Relaxed structures from a DFT study of one Ir atom on free-standing monolayer 1H-TaS2 with two S vacancies, one in each face and as close as they can be

They can include metastable forms and reference structures, such as a clean host or a free molecule. Learned potentials proposed many of the starting structures, and made any amorphous part.

A slab (IrS30Ta16, net moment 2 μB), relaxed in rev-vdW-DF2:
47
Lattice="13.3021 0 0 -6.6511 11.52 0 0 0 17" pbc="T T F"
S -1.627 2.9 6.894
S 1.632 2.877 6.928
S 4.982 2.871 6.917
S 8.301 2.882 6.913
S -3.312 5.775 6.943
S 0.002 5.756 6.946
S 3.303 5.773 6.942
S 6.65 5.763 6.907
S -4.97 8.67 6.928
S 4.972 8.661 6.924
S -3.351 11.489 6.931
S -0.005 11.501 6.945
S 3.328 11.477 6.892
S -1.67 8.641 6.963
S 1.665 8.639 6.953
Ta 5.015 0.98 8.495
Ta 8.304 0.99 8.483
Ta 1.847 1.066 8.524
Ta 11.43 1.081 8.452
Ta 9.938 3.837 8.481
Ta -0.001 3.865 8.523
Ta 3.369 3.857 8.493
Ta 6.634 3.859 8.483
Ta -1.631 6.72 8.525
Ta 1.631 6.729 8.526
Ta 5.001 6.668 8.492
Ta 8.302 6.673 8.491
Ta 6.652 9.376 8.514
Ta -3.304 9.59 8.537
Ta 0.007 9.57 8.526
Ta 3.308 9.591 8.523
Ir 13.269 0.01 9.681
S 3.35 0.003 10.105
S 6.657 0.006 10.056
S 9.964 0.001 10.078
S 1.679 2.909 10.095
S 4.995 2.88 10.062
S 8.299 2.885 10.05
S 11.627 2.891 10.074
S 0 5.749 10.108
S 6.651 5.749 10.07
S 3.324 5.762 10.063
S 9.972 5.753 10.054
S -1.666 8.637 10.1
S 1.672 8.643 10.102
S 4.971 8.608 10.092
S 8.323 8.609 10.098

A slab (S30Ta16), relaxed in rev-vdW-DF2:
46
Lattice="13.3021 0 0 -6.6511 11.52 0 0 0 17" pbc="T T F"
S 3.266 0.023 6.941
S -1.614 2.803 6.912
S 1.66 2.799 6.948
S 4.98 2.869 6.941
S 0.032 5.737 6.917
S -3.318 5.754 6.947
S 3.338 5.753 6.915
S 6.657 5.773 6.941
S 1.699 8.624 6.917
S 5.057 8.683 6.948
S 8.265 8.681 6.941
S 0.009 11.517 6.947
S 3.417 11.517 6.912
S 8.335 2.868 6.969
S -1.665 8.642 6.963
Ta 1.638 0.929 8.5
Ta 8.374 0.914 8.5
Ta 5.009 0.956 8.5
Ta 11.613 0.975 8.5
Ta -0.001 3.823 8.5
Ta 6.65 3.841 8.5
Ta 10.047 3.812 8.5
Ta 3.336 3.868 8.5
Ta -1.603 6.671 8.5
Ta 1.681 6.71 8.5
Ta 4.97 6.697 8.5
Ta 8.327 6.705 8.5
Ta -3.353 9.616 8.5
Ta 0.073 9.574 8.5
Ta 3.34 9.61 8.5
Ta 6.666 9.638 8.5
S 8.335 2.868 10.031
S -1.665 8.641 10.037
S 3.266 0.023 10.059
S -1.614 2.803 10.088
S 1.66 2.8 10.052
S 4.98 2.869 10.059
S 0.032 5.737 10.082
S -3.318 5.754 10.053
S 3.338 5.753 10.085
S 6.657 5.773 10.059
S 1.699 8.624 10.082
S 5.057 8.683 10.052
S 8.265 8.681 10.059
S 0.009 11.517 10.053
S 3.417 11.517 10.088
